Trigonal NaAgCdSeS from first principles

NaAgCdSeS was derived from NaAgCdSe2 (P3m1; itself a constructed crystal) by making a 1 + 1 superlattice of Se and S (0001) planes (on the ordered crystal's own axes).

r2SCAN: meta-GGA DFT (VASP), gave the structure
HSE06: hybrid DFT (VASP), relaxed for itself
PBEsol: plane-wave DFT (VASP), relaxed for itself

Computing times, on virtual CPUs of a shared Intel Xeon server
Method | k-points | One run
r2SCAN (VASP) | 7×7×4 | not given
r2SCAN (GPAW) | 7×7×4 | 2 min on 2 CPUs
PBEsol (VASP) | 7×7×4 | not given
TPSS (VASP) | 7×7×4 | not given
r2SCAN-L (VASP) | 7×7×4 | not given
CAM-B3LYP (VASP) | 4×4×2 | not given
HSE06 (VASP) | 4×4×2 | not given
RPA@r2SCAN (VASP) | n/a | not given
One run is the wall time to compute the 5-atom cell from scratch, at fixed geometry with those k-points, plus any analysis of its bands, orbitals and charges, which differs between methods. Semilocal runs correct the energies, forces and stresses of HSE06 (VASP) for a coarse k-mesh, and a single run's time leaves them out. The RPA's time for a cell covers about twenty starts of its program, on the primitive cell and several k-meshes, which count as one run.

The formation energy's elemental references include the S8 molecule. The HSE06 k-mesh is coarse, which can put its gap about 0.1 eV off.

Property | r2SCAN | HSE06 | PBEsol
Band gap (eV) | 0.00 | 0.54 | 0.00
Formation energy (eV/atom) | −0.724 | −0.690 | −0.566
Volume per atom (Å³) | 22.83 | 23.26 | 22.24
Bulk modulus (GPa) | n/a | n/a | 36
Shear modulus (GPa) | n/a | n/a | 13
Debye temperature from elasticity (K) | n/a | n/a | 187

It has no band gap in r2SCAN. CAM-B3LYP typically makes a semiconductor's gap 2.5 eV too wide. The hybrid CAM-B3LYP in the program VASP disagrees on the band gap, giving 3.14 eV.

At 0 K, PBEsol finds no imaginary vibration at the zone centre. The RPA's numerical error is about 5 meV per atom in a crystal with a clear gap and 15 in one without, or at times three times that, so it doesn't resolve smaller differences. In RPA@r2SCAN (VASP), at the r2SCAN geometry, this crystal's formation energy from the elements is −0.749 eV/atom.

The crystal is trigonal (P3m1). Its primitive cell in JSON:
{"lattice_angstrom": [[4.3032, 0.0, 0.0], [-2.1516, 3.7267, 0.0], [0.0, 0.0, 7.1168]], "species": ["Na", "S", "Se", "Ag", "Cd"], "fractional": [[0.0, 0.0, 0.9867], [0.3333, 0.6667, 0.7308], [0.6667, 0.3333, 0.2129], [0.3333, 0.6667, 0.3309], [0.6667, 0.3333, 0.5946]]}